Relaxed structures: LiSn3BiTe5

Films of LiSn3BiTe5 with (11-20) faces were cut to different thicknesses. Each has the bulk's composition, and bare surfaces. Indices refer to the conventional cell of the ordered crystal (R3m). The in-plane lattice was held at the bulk's, and all atoms relaxed.

LiSn3BiTe5 (R3m), relaxed in PBEsol:
{"group": "R3m", "cell": {"a": 4.403, "c": 54.11}, "sites": [["Bi", "3a", 0, 0, 0.3982], ["Li", "3a", 0, 0, 0.9996], ["Sn", "3a", 0, 0, 0.205], ["Sn", "3a", 0, 0, 0.6068], ["Sn", "3a", 0, 0, 0.8029], ["Te", "3a", 0, 0, 0.099], ["Te", "3a", 0, 0, 0.3047], ["Te", "3a", 0, 0, 0.5009], ["Te", "3a", 0, 0, 0.6978], ["Te", "3a", 0, 0, 0.9026]]}

LiSn3BiTe5 (R3m), relaxed in r2SCAN:
{"group": "R3m", "cell": {"a": 4.452, "c": 55.65}, "sites": [["Bi", "3a", 0, 0, 0.3985], ["Li", "3a", 0, 0, 0.0017], ["Sn", "3a", 0, 0, 0.2055], ["Sn", "3a", 0, 0, 0.6073], ["Sn", "3a", 0, 0, 0.8033], ["Te", "3a", 0, 0, 0.0979], ["Te", "3a", 0, 0, 0.3036], ["Te", "3a", 0, 0, 0.4997], ["Te", "3a", 0, 0, 0.6985], ["Te", "3a", 0, 0, 0.9015]]}

The (11-20) surface of LiSn3BiTe5 (R3m), 4.4 Å film, relaxed in HSE06:
20
Lattice="18.6415 0.0407 0 -1.0721 7.6078 0 0 0 15.2011" pbc="T T F"
Te 15.776 5.456 6.525
Te 1.624 2.12 6.555
Te 12.55 2.529 6.57
Sn 6.889 2.616 6.615
Te 4.917 4.869 6.615
Sn 10.178 5.249 6.586
Sn 2.497 7.443 6.633
Te 8.228 7.552 6.59
Bi 14.783 0.17 6.79
Li -0.413 3.886 7.43
Li 0.123 0.082 7.772
Bi 14.247 3.974 8.411
Te 5.453 1.065 8.586
Sn 10.714 1.445 8.615
Sn 3.033 3.639 8.568
Te 8.764 3.748 8.611
Te 1.088 5.924 8.646
Te 12.014 6.333 8.632
Sn 6.353 6.42 8.587
Te 16.312 1.652 8.676

The (11-20) surface of LiSn3BiTe5 (R3m), 4.4 Å film, relaxed in PBEsol:
20
Lattice="18.2151 -0.0001 0 -1.0641 7.5512 0 0 0 15.2011" pbc="T T F"
Te 1.562 2.011 6.472
Te 12.221 2.565 6.536
Te 4.774 4.803 6.51
Te 15.454 5.484 6.46
Te 8.005 7.53 6.468
Sn 9.92 5.171 6.633
Sn 6.762 2.545 6.718
Sn 2.45 7.285 6.719
Bi 14.458 0.249 6.828
Li -0.429 3.757 7.458
Li -0.961 7.533 7.744
Bi 13.926 4.025 8.373
Sn 2.982 3.509 8.482
Sn 6.23 6.32 8.484
Sn 10.452 1.395 8.568
Te 5.306 1.027 8.692
Te 15.986 1.709 8.741
Te 8.537 3.754 8.733
Te 1.03 5.787 8.729
Te 11.689 6.34 8.665

The (11-20) surface of LiSn3BiTe5 (R3m), 4.4 Å film, relaxed in r2SCAN:
20
Lattice="18.7272 0.0431 0 -1.0761 7.6363 0 0 0 15.2011" pbc="T T F"
Te 12.611 2.497 6.548
Te 15.867 5.455 6.507
Te 1.636 2.156 6.57
Sn 6.911 2.646 6.584
Te 4.944 4.897 6.644
Sn 10.232 5.27 6.583
Sn 2.495 7.507 6.605
Te 8.271 7.558 6.611
Bi 14.853 0.154 6.811
Li -0.431 3.917 7.431
Li 0.107 0.099 7.77
Bi 14.314 3.972 8.39
Te 5.482 1.078 8.557
Sn 10.77 1.452 8.619
Sn 3.033 3.689 8.596
Te 8.809 3.74 8.59
Te 1.098 5.974 8.631
Sn 6.373 6.464 8.617
Te 16.405 1.637 8.694
Te 12.073 6.315 8.653

The (11-20) surface of LiSn3BiTe5 (R3m), 6.6 Å film, relaxed in HSE06:
30
Lattice="18.6415 0.0407 0 -1.0721 7.6078 0 0 0 17.4021" pbc="T T F"
Te 12.698 2.742 6.522
Te 4.953 4.592 6.503
Te 16.11 5.838 6.544
Sn 2.171 7.37 6.526
Bi 14.664 0.775 6.609
Te 1.326 1.755 6.635
Sn 6.681 2.473 6.564
Sn 10.114 5.336 6.63
Te 8.412 7.455 6.566
Li -0.472 4.054 6.914
Te 5.298 0.796 8.701
Sn 11.042 1.341 8.701
Te 16.434 1.93 8.701
Sn 3.08 3.209 8.701
Te 8.672 3.614 8.701
Bi 14.727 4.497 8.701
Te 1.179 5.582 8.701
Sn 6.459 6.041 8.701
Te 12.103 6.608 8.701
Li 17.421 7.317 8.701
Li -0.472 4.054 10.488
Bi 14.664 0.775 10.793
Te 1.326 1.755 10.768
Sn 6.681 2.473 10.838
Sn 10.114 5.336 10.772
Te 8.412 7.455 10.836
Te 12.698 2.742 10.88
Te 4.953 4.592 10.9
Te 16.11 5.838 10.858
Sn 2.171 7.37 10.876

The (11-20) surface of LiSn3BiTe5 (R3m), 6.6 Å film, relaxed in PBEsol:
30
Lattice="18.2151 -0.0001 0 -1.0641 7.5512 0 0 0 17.4021" pbc="T T F"
Te 4.803 4.51 6.533
Sn 2.134 7.205 6.542
Sn 6.547 2.375 6.556
Te 12.391 2.744 6.565
Sn 9.917 5.237 6.649
Te 15.64 5.929 6.582
Te 8.176 7.377 6.591
Bi 14.465 0.75 6.652
Te 1.272 1.663 6.666
Li 17.637 4.037 6.89
Te 5.176 0.73 8.701
Sn 10.772 1.357 8.701
Te 16.233 2.024 8.701
Sn 3.025 3.129 8.701
Te 8.445 3.553 8.701
Bi 14.237 4.423 8.701
Te 1.092 5.44 8.701
Sn 6.333 5.974 8.701
Te 11.806 6.554 8.701
Li 17.096 7.358 8.701
Li 17.637 4.037 10.512
Te 1.272 1.663 10.736
Bi 14.465 0.75 10.75
Sn 6.547 2.375 10.846
Te 12.391 2.744 10.837
Sn 9.917 5.237 10.753
Te 15.64 5.929 10.82
Te 8.176 7.377 10.812
Te 4.803 4.51 10.869
Sn 2.134 7.205 10.86

The (11-20) surface of LiSn3BiTe5 (R3m), 6.6 Å film, relaxed in r2SCAN:
30
Lattice="18.7272 0.0431 0 -1.0761 7.6363 0 0 0 17.4021" pbc="T T F"
Te 12.753 2.742 6.519
Te 4.987 4.608 6.502
Te 16.172 5.859 6.526
Sn 2.191 7.394 6.52
Bi 14.735 0.774 6.591
Te 1.363 1.769 6.625
Sn 6.718 2.484 6.556
Sn 10.162 5.361 6.624
Te 8.445 7.481 6.563
Li -0.48 4.057 6.884
Te 5.324 0.806 8.701
Sn 11.079 1.357 8.701
Te 16.515 1.942 8.701
Sn 3.101 3.243 8.701
Te 8.711 3.634 8.701
Bi 14.784 4.521 8.701
Te 1.179 5.597 8.701
Sn 6.484 6.088 8.701
Te 12.14 6.622 8.701
Li 17.487 7.348 8.701
Li -0.48 4.057 10.519
Bi 14.735 0.774 10.811
Te 1.363 1.769 10.777
Sn 6.718 2.484 10.846
Sn 10.162 5.361 10.778
Te 8.445 7.481 10.839
Te 12.753 2.742 10.884
Te 4.987 4.608 10.9
Te 16.172 5.859 10.876
Sn 2.191 7.394 10.882

The (11-20) surface of LiSn3BiTe5 (R3m), 8.8 Å film, relaxed in HSE06:
40
Lattice="18.6415 0.0407 0 -1.0721 7.6078 0 0 0 19.6032" pbc="T T F"
Te 4.895 4.781 6.346
Te 1.486 1.875 6.359
Te 12.69 2.685 6.361
Te 15.925 5.666 6.363
Te 8.266 7.579 6.369
Sn 6.801 2.57 6.487
Sn 10.198 5.365 6.466
Sn 2.398 7.29 6.577
Bi 14.809 0.453 6.665
Li -0.502 3.796 7.254
Li -1.027 7.52 7.704
Bi 14.345 4.249 8.302
Sn 10.779 1.508 8.351
Sn 2.99 3.378 8.377
Te 8.748 3.761 8.443
Sn 6.335 6.285 8.351
Te 5.401 0.966 8.519
Te 12.094 6.504 8.519
Te 16.385 1.833 8.644
Te 1.044 5.717 8.62
Te 1.58 1.913 10.983
Te 15.849 5.637 10.959
Te 12.63 2.7 11.084
Te 4.865 4.77 11.084
Sn 2.454 7.182 11.226
Te 8.212 7.565 11.16
Bi 14.881 0.445 11.301
Sn 6.872 2.481 11.252
Sn 10.243 5.311 11.252
Li -0.491 3.716 11.899
Li -1.038 7.6 12.349
Bi 14.273 4.257 12.938
Sn 2.934 3.486 13.026
Sn 10.734 1.561 13.137
Sn 6.265 6.374 13.116
Te 16.461 1.862 13.24
Te 8.802 3.775 13.234
Te 0.95 5.679 13.245
Te 12.154 6.489 13.242
Te 5.431 0.977 13.257

The (11-20) surface of LiSn3BiTe5 (R3m), 8.8 Å film, relaxed in PBEsol:
40
Lattice="18.2151 -0.0001 0 -1.0641 7.5512 0 0 0 19.6032" pbc="T T F"
Te 1.437 1.761 6.344
Te 12.364 2.721 6.383
Te 4.733 4.683 6.354
Te 15.611 5.738 6.41
Te 8.03 7.518 6.394
Sn 6.658 2.478 6.636
Sn 9.972 5.29 6.618
Sn 2.316 7.099 6.724
Bi 14.505 0.498 6.769
Li -0.482 3.731 7.21
Li -0.991 7.518 7.943
Bi 14.021 4.28 8.337
Sn 10.541 1.484 8.389
Sn 2.928 3.24 8.383
Sn 6.19 6.158 8.376
Te 8.492 3.737 8.63
Te 5.232 0.9 8.674
Te 11.771 6.512 8.67
Te 16.084 1.91 8.755
Te 0.944 5.542 8.774
Te 1.476 1.767 10.829
Te 15.552 5.686 10.848
Te 12.303 2.737 10.934
Te 4.7 4.676 10.929
Te 7.96 7.512 10.973
Sn 6.722 2.382 11.228
Sn 10.009 5.259 11.214
Sn 2.396 7.015 11.22
Bi 14.553 0.504 11.266
Li -0.459 3.742 11.66
Li -1.014 7.507 12.393
Bi 13.973 4.273 12.834
Sn 2.848 3.323 12.879
Sn 10.504 1.515 12.985
Sn 6.126 6.253 12.967
Te 5.265 0.907 13.249
Te 16.143 1.963 13.193
Te 8.563 3.742 13.209
Te 11.832 6.496 13.221
Te 0.905 5.537 13.259

The (11-20) surface of LiSn3BiTe5 (R3m), 8.8 Å film, relaxed in r2SCAN:
40
Lattice="18.7272 0.0431 0 -1.0761 7.6363 0 0 0 19.6032" pbc="T T F"
Te 4.922 4.801 6.347
Te 16.012 5.678 6.343
Te 1.495 1.894 6.358
Te 12.748 2.671 6.357
Te 8.307 7.594 6.374
Sn 6.828 2.591 6.47
Sn 10.249 5.389 6.461
Sn 2.397 7.333 6.565
Bi 14.881 0.451 6.668
Li -0.512 3.82 7.242
Li -1.041 7.554 7.706
Bi 14.421 4.266 8.297
Sn 10.823 1.516 8.352
Sn 3 3.407 8.378
Te 8.79 3.768 8.432
Sn 6.355 6.319 8.355
Te 5.424 0.975 8.506
Te 12.148 6.511 8.53
Te 1.053 5.745 8.621
Te 16.478 1.833 8.658
Te 15.94 5.651 10.945
Te 1.591 1.927 10.983
Te 12.687 2.693 11.073
Te 4.886 4.793 11.098
Sn 6.893 2.501 11.248
Sn 2.462 7.225 11.225
Te 8.252 7.586 11.171
Bi 14.959 0.448 11.307
Sn 10.285 5.334 11.252
Li -0.503 3.736 11.897
Li 0.026 0.002 12.361
Bi 14.343 4.269 12.935
Sn 2.935 3.515 13.038
Sn 10.787 1.571 13.142
Sn 6.29 6.409 13.133
Te 8.845 3.776 13.229
Te 0.957 5.712 13.245
Te 12.21 6.489 13.246
Te 5.46 0.983 13.256
Te 16.55 1.86 13.26
